Relaxed structures: Pbcm CaNb2O4(010) on Fd-3m ZnGa2O4(111)

2 cells of CaNb2O4(010) on 2 of ZnGa2O4(111), with [001] along [1-10]; the film is strained by +0.9% and +0.9% in the plane and −0.4% along its normal. The learned potential PET-MAD placed the film on the substrate, for up to three pairs of terminations. DFT then relaxed up to 6 Å on each side of the interface, with the rest of the substrate held and the rest of the film rigid, and the same atoms of each slab alone.

The interface (16 Ca, 32 Ga, 32 Nb, 128 O and 16 Zn atoms), relaxed in r2SCAN+rVV10:
224
Lattice="-2.9424 5.0964 0 -8.8272 -5.0964 0 0 0 56" pbc="T T F"
Ga -5.886 3.393 6.812
Zn -5.973 -3.449 7.512
Zn -2.861 1.744 7.546
O -2.982 -0.127 7.657
O -7.247 2.604 7.674
O -4.54 2.577 7.665
O -7.443 -2.467 7.831
O -8.798 -0.116 7.833
O -10.18 -2.481 7.875
O -5.845 0.022 7.981
O -0.044 -0.025 7.965
Ga -8.789 -3.37 8.823
Ga -7.383 -0.867 8.805
Ga -10.254 -0.83 8.821
Ga -4.491 -0.826 9.008
Ga -5.906 1.618 9.009
Ga -4.317 4.302 9.037
O -2.935 -1.694 9.855
O -8.808 -1.688 9.962
O -7.503 -4.332 10.101
O -5.855 -1.556 10.137
O -7.217 0.804 10.139
O -4.504 0.796 10.116
O -1.366 0.766 10.14
O -2.961 3.531 10.141
Zn -5.932 -3.425 10.767
Zn -2.898 1.725 10.802
Ga -8.792 -5.076 11.343
Ga -5.921 -0.02 11.369
Zn -8.835 -1.703 11.89
Zn -2.934 -1.694 11.949
O -8.827 -3.553 12.619
O -10.433 -0.772 12.619
O -7.222 -0.772 12.619
O -4.548 -0.772 12.619
O -1.337 -0.772 12.619
O -5.885 1.544 12.619
O -5.885 -3.398 12.729
O -2.942 1.699 12.729
Ga -7.356 -4.247 13.765
Ga -5.885 -1.699 13.765
Ga -7.356 0.849 13.765
Ga -4.414 0.849 13.765
Ga -1.471 0.849 13.765
Ga -2.942 3.398 13.765
O -5.885 0 14.802
O 0 0 14.802
O -7.222 -2.626 14.912
O -4.548 -2.626 14.912
O -8.827 0.155 14.912
O -2.942 0.155 14.912
O -4.279 2.471 14.912
O -1.606 2.471 14.912
Zn -8.827 -1.699 15.567
Zn -2.942 -1.699 15.567
Ga -5.885 -3.398 16.168
Ga -2.942 1.699 16.168
Zn -5.885 0 16.769
Zn 0 0 16.769
O -7.222 -4.169 17.424
O -5.885 -1.854 17.424
O -7.49 0.927 17.424
O -4.279 0.927 17.424
O -1.605 0.927 17.424
O -2.942 3.243 17.424
O -8.827 -1.699 17.534
O -2.942 -1.699 17.534
Ga -7.356 -2.548 18.57
Ga -4.414 -2.548 18.57
Ga -8.827 0 18.57
Ga -2.942 0 18.57
Ga -4.414 2.548 18.57
Ga -1.471 2.548 18.57
O -5.885 -3.398 19.607
O -2.942 1.699 19.607
O -8.827 -3.243 19.717
O -10.164 -0.927 19.717
O -7.49 -0.927 19.717
O -4.279 -0.927 19.717
O -1.605 -0.927 19.717
O -5.885 1.854 19.717
Zn -8.82 -5.092 20.361
Zn -5.891 -0.003 20.353
Ga -8.824 -1.697 20.959
Ga -2.934 -1.694 20.958
Zn -5.896 -3.404 21.558
Zn -2.903 1.722 21.554
O -10.139 -2.456 22.188
O -7.458 -2.449 22.209
O -8.792 -0.138 22.209
O -2.966 -0.139 22.193
O -4.546 2.597 22.193
O -8.812 -5.087 22.331
O -4.291 -2.477 22.265
O -5.907 -0.013 22.47
Ga -4.369 -0.819 23.347
Ga -5.836 1.722 23.347
Ga -8.846 -3.37 23.393
Ga -10.284 -0.879 23.393
Ga -7.416 -0.884 23.362
Ga -1.412 -0.815 23.352
O -2.871 -1.657 24.284
O -7.443 -4.297 24.392
O -8.785 -1.674 24.378
O -1.412 0.815 24.446
O -2.943 3.466 24.446
O -4.59 0.748 24.735
O -5.775 -1.592 24.763
O -7.209 0.891 24.763
Zn -6.073 -3.506 25.301
Zn -2.903 1.722 25.263
Ga -5.994 -0.063 25.848
Ca -8.781 -5.07 25.98
Ca -3.813 -2.201 26.05
O -5.632 -3.251 27.389
O -6.991 -0.638 27.399
O -8.637 -3.303 27.513
O -10.121 -0.732 27.513
O -4.244 -0.659 27.532
O -5.635 1.751 27.532
O -2.751 1.81 27.485
O -1.306 -0.754 27.562
Nb -7.148 -4.127 28.723
Nb -8.615 -1.576 28.714
Nb -5.673 -1.581 28.789
Nb -2.723 -1.572 28.81
Nb -7.148 0.974 28.789
Nb -4.178 0.985 28.828
Nb -1.265 0.969 28.797
Nb -2.736 3.517 28.797
O -5.706 -3.294 30.017
O -7.154 -0.733 30.034
O -8.584 -3.261 30.088
O -10.059 -0.707 30.088
O -4.188 -0.737 30.149
O -1.269 -0.732 30.084
O -5.675 1.839 30.149
O -2.712 1.832 30.083
Ca -10.155 -2.466 31.688
Ca -5.742 0.082 31.688
Ca -7.001 -4.042 31.78
Ca -2.587 -1.494 31.78
O -8.559 -3.217 33.366
O -10.002 -0.715 33.364
O -7.057 -0.689 33.429
O -4.146 -0.669 33.366
O -5.589 1.833 33.364
O -8.544 1.86 33.385
O -2.644 1.859 33.429
O -4.13 4.408 33.385
Nb -11.496 0.152 34.647
Nb -7.082 2.7 34.647
Nb -10.024 -2.397 34.738
Nb -7.06 -2.383 34.694
Nb -8.531 0.166 34.69
Nb -5.61 0.152 34.738
Nb -2.647 0.166 34.694
Nb -4.118 2.714 34.69
O -8.532 -3.264 36.021
O -10.032 -0.671 36.019
O -7.074 -0.689 35.998
O -4.119 -0.716 36.021
O -8.527 1.861 35.955
O -5.618 1.877 36.019
O -2.66 1.859 35.998
O -4.113 4.409 35.955
Ca -8.472 -1.496 37.606
Ca -4.059 1.052 37.606
Ca -11.627 0.08 37.697
Ca -7.213 2.628 37.697
O -8.624 -3.249 39.283
O -10.067 -0.745 39.286
O -7.156 -0.727 39.35
O -4.21 -0.7 39.283
O -8.611 1.823 39.307
O -5.654 1.803 39.286
O -2.742 1.821 39.35
O -4.198 4.371 39.307
Nb -7.132 -4.113 40.566
Nb -5.681 -1.579 40.61
Nb -2.719 -1.565 40.566
Nb -7.154 0.969 40.613
Nb -1.268 0.969 40.61
Nb -2.74 3.517 40.613
Nb -8.604 -1.565 40.657
Nb -4.191 0.983 40.657
O -8.595 -3.292 41.938
O -5.687 -3.276 41.873
O -10.096 -0.699 41.94
O -7.141 -0.726 41.916
O -4.182 -0.743 41.938
O -1.274 -0.728 41.873
O -5.683 1.849 41.94
O -2.727 1.823 41.916
Ca -10.155 -2.466 43.525
Ca -5.742 0.082 43.525
Ca -7.001 -4.042 43.616
Ca -2.587 -1.494 43.616
O -8.558 -3.235 45.197
O -10.021 -0.702 45.195
O -7.054 -0.682 45.239
O -4.144 -0.687 45.197
O -5.607 1.846 45.195
O -8.516 1.872 45.212
O -2.641 1.867 45.239
O -4.103 4.421 45.212
Nb -10.014 -2.389 46.543
Nb -7.044 -2.386 46.501
Nb -11.498 0.152 46.532
Nb -8.526 0.18 46.5
Nb -5.6 0.159 46.543
Nb -2.63 0.162 46.501
Nb -7.085 2.7 46.532
Nb -4.112 2.728 46.5
O -8.547 1.851 47.744
O -4.134 4.399 47.744
O -8.525 -3.24 47.816
O -10.005 -0.677 47.814
O -7.051 -0.68 47.835
O -4.112 -0.692 47.816
O -5.591 1.871 47.814
O -2.637 1.868 47.835
Ca -8.535 -1.536 49.164
Ca -4.122 1.012 49.164

The strained slab of Pbcm CaNb2O4(010) alone (16 Ca, 32 Nb and 64 O atoms), relaxed in r2SCAN+rVV10:
112
Lattice="-2.9424 5.0964 0 -8.8272 -5.0964 0 0 0 38.4" pbc="T T F"
Ca -8.605 -4.967 7.647
Ca -4.191 -2.419 7.647
O -8.612 -3.288 9.042
O -5.644 -3.257 9.032
O -10.096 -0.717 9.042
O -4.199 -0.739 9.042
O -1.23 -0.709 9.032
O -5.683 1.832 9.042
O -7.12 -0.712 9.115
O -2.706 1.836 9.115
Nb -7.124 -4.112 10.308
Nb -8.585 -1.558 10.313
Nb -5.678 -1.566 10.349
Nb -2.711 -1.564 10.308
Nb -7.139 0.963 10.349
Nb -4.172 0.99 10.313
Nb -1.265 0.982 10.349
Nb -2.725 3.512 10.349
O -5.68 -3.278 11.597
O -7.135 -0.721 11.632
O -1.266 -0.73 11.597
O -2.721 1.828 11.632
O -8.581 -3.267 11.653
O -10.064 -0.7 11.653
O -4.168 -0.719 11.653
O -5.65 1.848 11.653
Ca -10.133 -2.451 13.236
Ca -5.72 0.097 13.236
Ca -6.979 -4.027 13.328
Ca -2.565 -1.479 13.328
O -8.537 -3.202 14.914
O -5.579 -3.222 14.934
O -9.98 -0.7 14.912
O -4.123 -0.654 14.914
O -1.166 -0.673 14.934
O -5.567 1.848 14.912
O -7.035 -0.674 14.977
O -2.622 1.875 14.977
Nb -7.038 -2.368 16.242
Nb -11.474 0.167 16.195
Nb -8.509 0.181 16.238
Nb -2.625 0.181 16.242
Nb -7.06 2.715 16.195
Nb -4.096 2.729 16.238
Nb -10.002 -2.381 16.286
Nb -5.588 0.167 16.286
O -7.052 -0.674 17.547
O -8.504 1.876 17.503
O -2.638 1.874 17.547
O -4.091 4.424 17.503
O -8.51 -3.249 17.569
O -10.01 -0.656 17.567
O -4.097 -0.701 17.569
O -5.596 1.892 17.567
Ca -8.662 -5.002 19.246
Ca -4.249 -2.453 19.246
Ca -8.45 -1.481 19.154
Ca -4.037 1.067 19.154
O -8.601 -3.234 20.831
O -10.045 -0.73 20.834
O -4.188 -0.685 20.831
O -5.631 1.818 20.834
O -5.647 -3.259 20.855
O -7.134 -0.712 20.898
O -1.233 -0.711 20.855
O -2.72 1.836 20.898
Nb -7.11 -4.098 22.114
Nb -2.697 -1.55 22.114
Nb -8.582 -1.55 22.205
Nb -5.659 -1.564 22.158
Nb -7.131 0.984 22.161
Nb -4.169 0.998 22.205
Nb -1.246 0.984 22.158
Nb -2.718 3.532 22.161
O -5.665 -3.261 23.421
O -1.252 -0.713 23.421
O -8.573 -3.277 23.486
O -10.074 -0.684 23.488
O -7.119 -0.711 23.464
O -4.16 -0.728 23.486
O -2.705 1.838 23.464
O -5.661 1.864 23.488
Ca -10.133 -2.451 25.073
Ca -5.72 0.097 25.073
Ca -6.979 -4.027 25.164
Ca -2.565 -1.479 25.164
O -8.536 -3.22 26.745
O -9.998 -0.687 26.743
O -4.122 -0.672 26.745
O -5.585 1.861 26.743
O -7.032 -0.667 26.788
O -8.494 1.887 26.761
O -2.619 1.882 26.788
O -4.081 4.436 26.761
Nb -7.022 -2.371 28.049
Nb -8.504 0.195 28.048
Nb -2.608 0.177 28.049
Nb -4.09 2.743 28.048
Nb -9.992 -2.374 28.091
Nb -11.476 0.167 28.081
Nb -5.578 0.174 28.091
Nb -7.063 2.715 28.081
O -8.525 1.866 29.292
O -4.112 4.414 29.292
O -8.503 -3.225 29.364
O -9.982 -0.662 29.362
O -7.029 -0.665 29.383
O -4.089 -0.677 29.364
O -5.569 1.886 29.362
O -2.615 1.883 29.383
Ca -8.513 -1.521 30.712
Ca -4.1 1.027 30.712

The interface (16 Ca, 32 Ga, 32 Nb, 128 O and 16 Zn atoms), relaxed in r2SCAN+rVV10:
224
Lattice="-2.9424 5.0964 0 -8.8272 -5.0964 0 0 0 56" pbc="T T F"
Ga -5.886 3.393 6.534
Zn -5.973 -3.449 7.235
Zn -2.861 1.744 7.268
O -2.982 -0.127 7.379
O -7.247 2.604 7.396
O -4.54 2.577 7.387
O -10.18 -2.481 7.597
O -7.443 -2.467 7.553
O -8.798 -0.116 7.555
O -5.845 0.022 7.703
O -0.044 -0.025 7.687
Ga -8.789 -3.37 8.546
Ga -7.383 -0.867 8.527
Ga -10.254 -0.83 8.543
Ga -4.491 -0.826 8.73
Ga -5.906 1.618 8.731
Ga -4.317 4.302 8.759
O -2.935 -1.694 9.578
O -8.808 -1.688 9.684
O -7.503 -4.332 9.823
O -4.504 0.796 9.838
O -5.855 -1.556 9.86
O -7.217 0.804 9.861
O -1.366 0.766 9.862
O -2.961 3.531 9.863
Zn -5.932 -3.425 10.489
Zn -2.898 1.725 10.524
Ga -8.792 -5.076 11.065
Ga -5.921 -0.02 11.091
Zn -8.835 -1.703 11.613
Zn -2.934 -1.694 11.671
O -8.827 -3.553 12.341
O -10.433 -0.772 12.341
O -7.222 -0.772 12.341
O -4.548 -0.772 12.341
O -1.337 -0.772 12.341
O -5.885 1.544 12.341
O -5.885 -3.398 12.451
O -2.942 1.699 12.451
Ga -7.356 -4.247 13.488
Ga -5.885 -1.699 13.488
Ga -7.356 0.849 13.488
Ga -4.414 0.849 13.488
Ga -1.471 0.849 13.488
Ga -2.942 3.398 13.488
O -5.885 0 14.524
O 0 0 14.524
O -7.222 -2.626 14.634
O -4.548 -2.626 14.634
O -8.827 0.155 14.634
O -2.942 0.155 14.634
O -4.279 2.471 14.634
O -1.606 2.471 14.634
Zn -8.827 -1.699 15.289
Zn -2.942 -1.699 15.289
Ga -5.885 -3.398 15.89
Ga -2.942 1.699 15.89
Zn -5.885 0 16.491
Zn 0 0 16.491
O -7.222 -4.169 17.146
O -5.885 -1.854 17.146
O -7.49 0.927 17.146
O -4.279 0.927 17.146
O -1.605 0.927 17.146
O -2.942 3.243 17.146
O -8.827 -1.699 17.256
O -2.942 -1.699 17.256
Ga -7.356 -2.548 18.293
Ga -4.414 -2.548 18.293
Ga -8.827 0 18.293
Ga -2.942 0 18.293
Ga -4.414 2.548 18.293
Ga -1.471 2.548 18.293
O -5.885 -3.398 19.329
O -2.942 1.699 19.329
O -8.827 -3.243 19.439
O -10.164 -0.927 19.439
O -7.49 -0.927 19.439
O -4.279 -0.927 19.439
O -1.605 -0.927 19.439
O -5.885 1.854 19.439
Zn -8.82 -5.092 20.09
Zn -5.889 -0.003 20.072
Ga -8.83 -1.701 20.684
Ga -5.875 3.402 20.689
Zn -5.89 -3.401 21.282
Zn -2.898 1.722 21.28
O -10.134 -2.456 21.929
O -7.457 -2.451 21.934
O -8.794 -0.138 21.933
O -2.966 -0.138 21.925
O -4.542 2.593 21.924
O -7.23 2.617 22.002
O -11.744 0.012 22.069
O -5.903 -0.015 22.216
Ga -8.834 -3.37 23.14
Ga -10.277 -0.875 23.139
Ga -7.418 -0.884 23.07
Ga -4.365 -0.822 23.094
Ga -5.83 1.721 23.091
Ga -4.342 4.285 23.081
O -5.794 3.445 24.002
O -8.767 -1.667 24.114
O -10.366 0.807 24.147
O -1.404 0.816 24.192
O -2.935 3.464 24.191
O -5.744 -1.61 24.521
O -4.597 0.74 24.509
O -7.205 0.909 24.517
Zn -2.897 1.719 25.03
Zn -8.998 1.593 25.095
Ga -6.05 -0.104 25.586
Ca -11.716 0.023 25.732
Ca -6.645 2.946 25.812
O -6.982 -0.646 27.178
O -2.716 1.816 27.245
O -8.54 1.851 27.21
O -8.566 -3.338 27.339
O -10.106 -0.673 27.338
O -4.184 -0.711 27.374
O -5.639 1.807 27.373
O -4.192 4.361 27.392
Nb -10.036 -2.41 28.511
Nb -7.1 -2.417 28.524
Nb -8.574 0.135 28.523
Nb -5.614 0.142 28.619
Nb -2.686 0.148 28.616
Nb -4.145 2.675 28.616
Nb -11.531 0.124 28.683
Nb -7.127 2.667 28.682
O -7.096 -0.713 29.81
O -2.64 1.86 29.842
O -8.577 -3.222 29.912
O -10.01 -0.741 29.912
O -8.62 1.805 29.857
O -4.177 4.37 29.927
O -4.187 -0.702 29.979
O -5.632 1.8 29.979
Ca -9.981 1.017 31.506
Ca -5.568 3.565 31.506
Ca -10.194 -2.503 31.597
Ca -5.781 0.045 31.597
O -8.632 -3.336 33.181
O -7.178 -0.764 33.203
O -4.218 -0.788 33.181
O -10.129 -0.741 33.184
O -8.656 1.771 33.247
O -5.716 1.808 33.184
O -2.764 1.785 33.203
O -4.243 4.319 33.247
Nb -8.636 -1.609 34.465
Nb -5.717 -1.622 34.508
Nb -7.188 0.927 34.511
Nb -4.222 0.939 34.465
Nb -1.303 0.927 34.508
Nb -2.774 3.475 34.511
Nb -10.107 0.938 34.555
Nb -5.694 3.487 34.555
O -8.655 -3.288 35.836
O -10.102 -0.787 35.839
O -7.187 -0.778 35.773
O -4.242 -0.74 35.836
O -8.648 1.785 35.816
O -5.689 1.761 35.839
O -2.774 1.77 35.773
O -4.234 4.333 35.816
Ca -11.664 0.045 37.423
Ca -7.25 2.593 37.423
Ca -8.508 -1.532 37.515
Ca -4.095 1.016 37.515
O -8.574 -3.295 39.104
O -10.07 -0.7 39.101
O -7.112 -0.724 39.125
O -4.16 -0.747 39.104
O -5.656 1.848 39.101
O -2.698 1.825 39.125
O -8.574 1.837 39.167
O -4.16 4.386 39.167
Nb -10.067 -2.424 40.383
Nb -7.101 -2.413 40.43
Nb -8.573 0.134 40.427
Nb -5.653 0.124 40.383
Nb -2.688 0.135 40.43
Nb -4.16 2.683 40.427
Nb -11.537 0.124 40.474
Nb -7.124 2.673 40.474
O -7.1 -0.709 41.69
O -8.583 1.825 41.733
O -2.687 1.839 41.69
O -4.169 4.373 41.733
O -8.599 -3.247 41.758
O -10.047 -0.747 41.755
O -4.185 -0.699 41.758
O -5.633 1.802 41.755
Ca -9.981 1.017 43.342
Ca -5.568 3.565 43.342
Ca -10.194 -2.503 43.434
Ca -5.781 0.045 43.434
O -8.636 -3.354 45.003
O -4.223 -0.805 45.003
O -10.149 -0.732 45.003
O -7.149 -0.749 45.043
O -5.735 1.816 45.003
O -2.735 1.8 45.043
O -8.672 1.77 45.096
O -4.258 4.319 45.096
Nb -8.637 -1.607 46.236
Nb -4.224 0.941 46.236
Nb -5.712 -1.636 46.365
Nb -10.114 0.937 46.4
Nb -7.197 0.94 46.364
Nb -1.298 0.913 46.365
Nb -5.701 3.485 46.4
Nb -2.783 3.488 46.364
O -8.658 -3.256 47.607
O -10.073 -0.804 47.605
O -7.213 -0.787 47.617
O -4.244 -0.708 47.607
O -5.66 1.745 47.605
O -8.657 1.775 47.62
O -2.799 1.762 47.617
O -4.244 4.323 47.62
Ca -8.644 -1.611 49.104
Ca -4.231 0.937 49.104

The strained slab of Pbcm CaNb2O4(010) alone (16 Ca, 32 Nb and 64 O atoms), relaxed in r2SCAN+rVV10:
112
Lattice="-2.9424 5.0964 0 -8.8272 -5.0964 0 0 0 38.4" pbc="T T F"
Ca -10.031 0.976 7.713
Ca -5.616 3.524 7.713
O -8.542 -3.304 9.105
O -4.128 -0.756 9.105
O -10.05 -0.691 9.105
O -7.12 -0.741 9.15
O -8.586 1.81 9.112
O -5.637 1.857 9.105
O -4.172 4.359 9.111
O -2.705 1.808 9.15
Nb -10.047 -2.431 10.322
Nb -5.634 0.117 10.322
Nb -7.101 -2.402 10.407
Nb -11.537 0.106 10.416
Nb -8.549 0.106 10.407
Nb -2.687 0.146 10.407
Nb -7.124 2.654 10.416
Nb -4.135 2.654 10.407
O -8.598 -3.266 11.711
O -10.046 -0.759 11.711
O -7.062 -0.707 11.658
O -4.185 -0.717 11.711
O -8.583 1.812 11.682
O -5.632 1.789 11.711
O -2.647 1.841 11.658
O -4.17 4.36 11.683
Ca -9.966 1.013 13.291
Ca -5.552 3.561 13.291
Ca -10.179 -2.507 13.383
Ca -5.765 0.041 13.383
O -8.616 -3.341 14.967
O -7.162 -0.768 14.988
O -4.203 -0.792 14.967
O -10.114 -0.745 14.969
O -8.641 1.767 15.032
O -5.7 1.803 14.969
O -2.748 1.78 14.988
O -4.227 4.315 15.032
Nb -8.62 -1.613 16.25
Nb -4.207 0.935 16.25
Nb -5.701 -1.626 16.293
Nb -10.092 0.934 16.341
Nb -7.172 0.923 16.297
Nb -1.288 0.922 16.293
Nb -5.678 3.482 16.341
Nb -2.759 3.471 16.297
O -8.64 -3.293 17.622
O -10.087 -0.791 17.624
O -7.172 -0.782 17.558
O -4.226 -0.745 17.622
O -8.632 1.781 17.602
O -5.673 1.757 17.624
O -2.758 1.766 17.558
O -4.219 4.329 17.602
Ca -11.648 0.041 19.209
Ca -7.234 2.589 19.209
Ca -8.493 -1.536 19.301
Ca -4.079 1.012 19.301
O -8.558 -3.3 20.889
O -4.144 -0.751 20.889
O -10.054 -0.705 20.886
O -7.096 -0.728 20.91
O -5.641 1.843 20.886
O -2.683 1.82 20.91
O -8.559 1.833 20.953
O -4.145 4.381 20.953
Nb -10.051 -2.429 22.169
Nb -7.085 -2.418 22.216
Nb -8.558 0.13 22.213
Nb -5.638 0.12 22.169
Nb -2.672 0.131 22.216
Nb -4.144 2.678 22.213
Nb -11.522 0.12 22.26
Nb -7.108 2.668 22.26
O -8.583 -3.251 23.543
O -10.031 -0.751 23.541
O -7.085 -0.713 23.476
O -4.17 -0.703 23.543
O -8.567 1.821 23.519
O -5.618 1.797 23.541
O -2.671 1.835 23.476
O -4.154 4.369 23.519
Ca -9.966 1.013 25.128
Ca -5.552 3.561 25.128
Ca -10.179 -2.507 25.219
Ca -5.765 0.041 25.219
O -8.621 -3.358 26.788
O -7.133 -0.753 26.829
O -4.207 -0.81 26.788
O -10.133 -0.736 26.788
O -5.72 1.812 26.788
O -2.72 1.795 26.829
O -8.656 1.766 26.882
O -4.242 4.314 26.882
Nb -8.622 -1.612 28.021
Nb -4.208 0.936 28.021
Nb -7.181 0.935 28.15
Nb -2.768 3.483 28.15
Nb -5.696 -1.64 28.15
Nb -10.099 0.932 28.186
Nb -1.283 0.908 28.15
Nb -5.685 3.481 28.186
O -8.642 -3.26 29.393
O -10.058 -0.808 29.391
O -7.197 -0.791 29.402
O -4.229 -0.712 29.393
O -5.644 1.74 29.391
O -8.641 1.771 29.405
O -2.783 1.757 29.402
O -4.228 4.319 29.405
Ca -8.629 -1.615 30.89
Ca -4.215 0.933 30.89
